Relaxed structures from a DFT study of a free-standing (110) film of 8 cation layers cut from cubic (Fm-3m) HfO2; with 2 H2O taken up on each face per 36 Å² cell

They can include metastable forms, forms that only their symmetry keeps from distorting, and reference structures, such as a clean host or a free molecule. Many lattices were held, and may come from another functional. Learned potentials proposed many of the starting structures, and made any amorphous part.

A film (8 H, 16 Hf and 36 O atoms), relaxed in r2SCAN+rVV10:
60
Lattice="5.0398 0 0 0 7.1274 0 0 0 32" pbc="T T F"
H 4.745 4.053 6.991
H 0.504 0.607 7.066
O 4.64 3.317 7.598
O 0.616 6.965 7.631
H 3.168 1.439 8.429
H 1.93 5.051 8.386
O 3.676 1.36 9.244
O 1.462 4.944 9.221
Hf 5.028 3.393 9.542
Hf 0.112 6.977 9.549
O 4.011 5.297 9.685
O 1.123 1.732 9.785
O 3.699 3.204 11.089
Hf 2.662 5.166 11.181
O 1.352 6.737 11.181
Hf 2.451 1.601 11.323
O 3.851 0.071 11.441
O 1.181 3.736 11.452
O 1.129 1.563 12.876
O 3.665 5.049 12.95
Hf 0.027 3.473 13.164
Hf 4.984 7.054 13.157
O 3.682 1.896 13.311
O 1.083 5.396 13.465
O 1.267 3.28 14.809
O 3.743 6.919 14.769
Hf 2.505 5.299 14.893
Hf 2.634 1.739 15.062
O 1.271 0.181 15.159
O 3.812 3.717 15.162
O 3.973 1.619 16.593
O 1.47 5.132 16.656
Hf 0.061 3.573 16.782
Hf 0.188 0.037 16.885
O 1.425 2.013 17.047
O 4.024 5.524 16.998
O 3.86 3.423 18.426
Hf 2.695 5.385 18.524
O 1.428 6.996 18.48
O 3.885 0.237 18.84
Hf 2.534 1.836 18.766
O 1.34 3.874 18.924
O 1.18 1.703 20.303
O 3.588 5.151 20.365
Hf 0.061 3.696 20.498
Hf 4.845 0.194 20.652
O 3.7 2.156 20.654
O 0.941 5.697 20.946
O 3.297 0.016 21.978
O 1.355 3.552 22.102
Hf 2.447 5.315 22.245
Hf 2.489 1.895 22.354
O 0.651 0.896 22.576
O 3.854 3.772 22.642
H 4.517 3.76 23.34
H 0.388 0.49 23.408
O 1.961 5.788 24.091
O 2.862 1.623 24.287
H 2.247 6.594 24.539
H 2.898 2.251 25.009

A film (8 H, 16 Hf and 36 O atoms), relaxed in r2SCAN+rVV10:
60
Lattice="5.0398 0 0 0 7.1274 0 0 0 32.2" pbc="T T F"
H 0.589 3.42 6.997
H 4.017 0.707 7.255
O 0.292 2.8 7.667
O 3.733 7.029 7.705
H 1.13 1.382 7.899
H 2.292 0.197 8.039
O 1.348 0.509 8.319
O 3.653 4.912 9.314
Hf 4.785 6.697 9.432
O 1.058 5.156 9.496
Hf 4.947 3.386 9.559
O 4.096 1.541 9.881
O 1.6 2.952 10.584
Hf 2.4 4.994 10.975
O 1.292 0.021 11.19
O 3.773 6.567 11.315
Hf 2.75 1.501 11.432
O 3.861 3.518 11.627
O 1.149 4.887 12.572
Hf 0.204 6.819 12.926
O 1.391 1.935 13.138
O 3.916 1.342 13.174
Hf 4.971 3.437 13.375
O 4.03 5.359 13.774
O 1.533 6.805 14.446
Hf 2.448 1.602 14.892
O 3.828 3.163 15.119
O 1.311 3.779 15.09
Hf 2.714 5.336 15.299
O 3.652 0.143 15.722
O 1.134 1.554 16.414
Hf 0.192 3.491 16.832
O 3.831 5.047 17.042
O 1.308 5.661 17.012
Hf 4.968 0.094 17.243
O 4.054 2.021 17.685
O 1.511 3.47 18.353
Hf 2.451 5.388 18.759
O 1.394 0.344 18.958
O 3.909 6.889 18.995
Hf 2.712 2.006 19.198
O 3.669 3.938 19.564
O 1.342 5.299 20.518
Hf 0.219 0.202 20.705
O 1.244 2.253 20.793
O 3.793 1.681 20.945
Hf 4.929 3.833 21.158
O 4.118 5.884 21.567
O 1.571 0.159 22.233
O 3.578 3.687 22.619
Hf 2.408 5.429 22.576
Hf 2.321 2.102 22.67
O 1.142 3.865 22.833
O 3.807 1.25 23.816
H 3.574 0.397 24.23
H 0.127 1.557 24.23
O 1.149 1.666 24.459
O 2.607 6.03 24.488
H 1.435 0.792 24.773
H 2.801 5.419 25.203

A film (8 H, 16 Hf and 36 O atoms), relaxed in r2SCAN+rVV10:
60
Lattice="5.0398 0 0 0 7.1274 0 0 0 31.8" pbc="T T F"
H 0.296 3.837 6.986
H 4.543 5.824 7.595
O 4.308 6.809 7.697
H 3.34 6.878 7.71
O 0.075 4.351 7.765
H 1.609 5.607 8.658
O 1.689 6.368 9.249
O 3.648 1.921 9.36
O 1.071 1.853 9.56
Hf 4.895 3.523 9.659
Hf 4.867 0.267 9.761
O 4.156 5.42 10.112
O 1.654 3.983 10.606
Hf 2.381 2.023 11.112
Hf 2.437 5.69 11.295
O 1.129 0.197 11.504
O 3.655 0.389 11.49
O 4.129 3.145 11.565
O 1.667 2.551 12.982
O 3.662 5.389 12.972
O 1.157 5.246 13.08
Hf 4.938 7.055 13.226
Hf 4.915 3.614 13.371
O 4.216 1.698 13.879
O 1.711 0.23 14.288
Hf 2.398 5.452 14.813
Hf 2.395 2.014 14.927
O 3.66 3.8 15.095
O 1.133 3.695 15.198
O 4.256 6.464 15.153
O 3.653 1.653 16.602
O 1.736 6.01 16.646
O 1.14 1.547 16.706
Hf 4.916 3.333 16.873
Hf 4.918 7.023 16.987
O 4.231 5.117 17.513
O 1.696 3.649 17.922
Hf 2.396 1.733 18.429
Hf 2.418 5.419 18.574
O 3.678 0.101 18.721
O 4.187 2.796 18.818
O 1.142 7.085 18.827
O 1.609 2.2 20.235
O 1.137 4.958 20.31
O 3.651 5.15 20.295
Hf 4.958 6.785 20.504
Hf 4.901 3.324 20.688
O 4.175 1.364 21.196
O 1.636 7.054 21.69
Hf 2.349 5.08 22.038
Hf 2.376 1.824 22.141
O 3.592 3.494 22.242
O 1.129 3.427 22.439
O 4.211 6.107 22.548
H 4.133 6.868 23.141
O 2.597 0.997 24.036
H 0.828 5.593 24.099
O 1.796 5.665 24.106
H 2.029 6.65 24.206
H 2.819 1.511 24.814

A film (8 H, 16 Hf and 36 O atoms), relaxed in r2SCAN+rVV10:
60
Lattice="5.0398 0 0 0 7.1274 0 0 0 32.4" pbc="T T F"
H 0.552 3.697 7.018
H 3.975 6.411 7.273
O 3.691 0.09 7.721
O 0.252 4.318 7.687
H 1.088 5.737 7.918
H 2.249 6.922 8.057
O 1.305 6.61 8.338
O 3.61 2.209 9.332
Hf 4.742 0.423 9.449
O 1.015 1.963 9.513
Hf 4.905 3.733 9.578
O 4.054 5.579 9.9
O 1.556 4.168 10.604
Hf 2.357 2.125 10.993
O 1.249 7.099 11.208
O 3.73 0.552 11.332
Hf 2.708 5.618 11.451
O 3.815 3.601 11.648
O 1.101 2.233 12.585
Hf 0.162 0.3 12.944
O 1.347 5.181 13.157
O 3.871 5.78 13.195
Hf 4.926 3.681 13.394
O 3.988 1.758 13.796
O 1.497 0.318 14.458
Hf 2.401 5.518 14.911
O 1.269 3.332 15.112
O 3.782 3.954 15.138
Hf 2.678 1.782 15.323
O 3.602 6.975 15.751
O 1.067 5.57 16.412
Hf 0.154 3.63 16.848
O 1.27 1.442 17.046
O 3.798 2.074 17.066
Hf 4.911 7.022 17.275
O 3.999 5.088 17.705
O 1.473 3.681 18.368
Hf 2.394 1.734 18.786
O 3.819 0.203 19.015
O 1.308 6.693 18.997
Hf 2.689 5.12 19.222
O 3.605 3.189 19.603
O 1.145 1.807 20.369
Hf 0.197 6.973 20.742
O 1.257 4.799 20.973
O 3.805 5.442 20.952
Hf 4.862 3.24 21.156
O 4.03 1.275 21.529
O 1.462 7.047 22.336
O 3.543 3.452 22.711
Hf 2.382 5.115 22.695
O 1.062 2.804 22.933
Hf 2.702 1.438 23.013
O 3.615 6.575 23.52
H 0.665 3.089 23.769
H 4.435 6.421 24.003
O 1.327 4.961 24.401
O 2.968 1.654 24.95
H 1.468 5.566 25.134
H 2.931 2.511 25.382

A film (8 H, 16 Hf and 36 O atoms), relaxed in r2SCAN+rVV10:
60
Lattice="5.0398 0 0 0 7.1274 0 0 0 31.8" pbc="T T F"
H 0.305 0.271 6.984
H 4.561 2.262 7.591
O 4.331 3.248 7.691
H 3.363 3.325 7.69
O 0.085 0.787 7.763
H 1.626 2.045 8.658
O 1.701 2.804 9.252
O 3.659 5.484 9.358
O 1.082 5.416 9.559
Hf 4.906 7.086 9.658
Hf 4.879 3.83 9.761
O 4.167 1.856 10.11
O 1.665 0.419 10.605
Hf 2.392 5.587 11.111
Hf 2.448 2.126 11.295
O 1.141 3.761 11.503
O 3.667 3.952 11.489
O 4.14 6.709 11.564
O 3.674 1.825 12.971
O 1.678 6.114 12.981
O 1.169 1.681 13.079
Hf 4.949 3.49 13.225
Hf 4.927 0.049 13.37
O 4.228 5.26 13.878
O 1.723 3.792 14.287
Hf 2.41 1.887 14.812
Hf 2.407 5.576 14.927
O 3.672 0.235 15.095
O 1.145 0.13 15.197
O 4.268 2.899 15.153
O 1.749 2.444 16.646
O 3.666 5.215 16.601
O 1.153 5.109 16.705
Hf 4.928 6.894 16.872
Hf 4.93 3.457 16.986
O 4.244 1.552 17.512
O 1.708 0.084 17.922
Hf 2.408 5.295 18.429
Hf 2.431 1.853 18.574
O 3.69 3.663 18.721
O 1.155 3.519 18.827
O 4.199 6.358 18.818
O 1.621 5.761 20.235
O 1.15 1.392 20.31
O 3.664 1.584 20.295
Hf 4.971 3.218 20.504
Hf 4.914 6.885 20.688
O 4.188 4.925 21.196
O 1.648 3.487 21.691
Hf 2.362 1.514 22.038
Hf 2.389 5.384 22.141
O 3.605 7.055 22.241
O 1.143 6.988 22.439
O 4.224 2.54 22.546
H 4.15 3.299 23.141
O 2.606 4.558 24.037
H 0.848 2.018 24.109
O 1.815 2.096 24.108
H 2.044 3.082 24.207
H 2.823 5.074 24.816

A film (8 H, 16 Hf and 36 O atoms), relaxed in r2SCAN+rVV10:
60
Lattice="5.0398 0 0 0 7.1274 0 0 0 32.4" pbc="T T F"
H 0.395 0.733 7.019
H 3.965 3.779 7.271
O 0.433 7.004 7.451
O 3.828 3.177 8.007
H 1.906 4.642 8.402
H 3.176 1.31 8.632
O 1.082 4.796 8.878
Hf 0.171 6.786 9.388
O 3.566 1.016 9.469
O 1.009 1.672 9.691
Hf 4.892 3.337 9.708
O 3.971 5.268 10.065
O 1.497 6.622 10.875
Hf 2.332 1.46 11.245
O 3.767 3.018 11.429
O 1.275 3.664 11.449
Hf 2.706 5.194 11.66
O 3.654 0.028 12.034
O 1.077 1.411 12.799
Hf 0.16 3.343 13.18
O 3.818 4.913 13.404
O 1.289 5.55 13.387
Hf 4.906 7.083 13.615
O 3.985 1.903 14.034
O 1.469 3.31 14.699
Hf 2.384 5.245 15.127
O 1.273 0.296 15.335
O 3.785 6.79 15.355
Hf 2.666 1.853 15.553
O 3.579 3.793 15.989
O 1.077 5.198 16.652
Hf 0.152 0.005 17.078
O 3.782 1.553 17.288
O 1.255 2.176 17.263
Hf 4.916 3.741 17.489
O 4.012 5.668 17.942
O 1.462 7.108 18.606
Hf 2.402 1.904 19.006
O 3.863 3.403 19.243
O 1.347 4.002 19.205
Hf 2.677 5.65 19.456
O 3.616 0.456 19.814
O 1.292 1.824 20.752
Hf 0.184 3.841 20.949
O 1.206 5.902 21.068
O 3.765 5.321 21.191
Hf 4.873 0.348 21.405
O 4.073 2.39 21.795
O 1.531 3.801 22.5
Hf 2.382 1.955 22.822
O 3.532 0.186 22.886
Hf 2.219 5.773 22.95
O 1.087 0.431 23.066
O 3.824 4.833 24.06
H 4.768 5.146 24.343
H 3.608 3.96 24.48
O 2.772 2.54 24.713
O 1.17 5.441 24.679
H 1.455 4.637 25.13
H 3.075 1.921 25.381

A film (8 H, 16 Hf and 36 O atoms), relaxed in r2SCAN+rVV10:
60
Lattice="5.0398 0 0 0 7.1274 0 0 0 32.4" pbc="T T F"
H 0.555 0.137 7
H 4.006 2.836 7.269
O 0.263 0.757 7.673
O 3.723 3.646 7.713
H 1.116 2.174 7.904
H 2.282 3.354 8.046
O 1.336 3.044 8.326
O 3.641 5.769 9.321
Hf 4.774 3.985 9.44
O 1.046 5.527 9.495
Hf 4.934 0.168 9.566
O 4.087 2.014 9.895
O 1.59 0.604 10.586
Hf 2.385 5.687 10.978
O 1.281 3.535 11.19
O 3.761 4.116 11.324
Hf 2.737 2.053 11.441
O 3.842 0.035 11.642
O 1.123 5.797 12.563
Hf 0.195 3.861 12.929
O 1.372 1.618 13.14
O 3.898 2.217 13.191
Hf 4.956 0.114 13.386
O 4.03 5.314 13.803
O 1.546 3.882 14.427
Hf 2.428 1.954 14.896
O 3.813 0.391 15.135
O 1.306 6.892 15.091
Hf 2.708 5.337 15.322
O 3.612 3.402 15.778
O 1.066 2.005 16.373
Hf 0.185 0.069 16.826
O 1.293 4.997 17.014
O 3.825 5.649 17.083
Hf 4.943 3.447 17.294
O 4.045 1.501 17.751
O 1.517 0.105 18.334
Hf 2.424 5.308 18.758
O 1.305 3.087 18.949
O 3.82 3.769 19.039
Hf 2.686 1.554 19.232
O 3.554 6.739 19.757
O 1.03 5.267 20.202
Hf 0.164 3.352 20.724
O 1.125 1.325 20.887
O 3.656 1.975 21.001
Hf 5.012 6.698 21.192
O 4.14 4.859 21.77
O 1.419 3.42 22.352
O 1.621 6.521 22.508
Hf 2.323 1.433 22.659
O 4.029 0.157 23.029
Hf 2.631 4.854 23.091
H 4.702 0.464 23.685
O 3.477 2.881 23.682
H 4.368 2.694 24.001
O 1.1 1.346 24.29
H 1.215 1.973 25.01
O 2.591 5.215 25.014
H 2.311 6.049 25.4
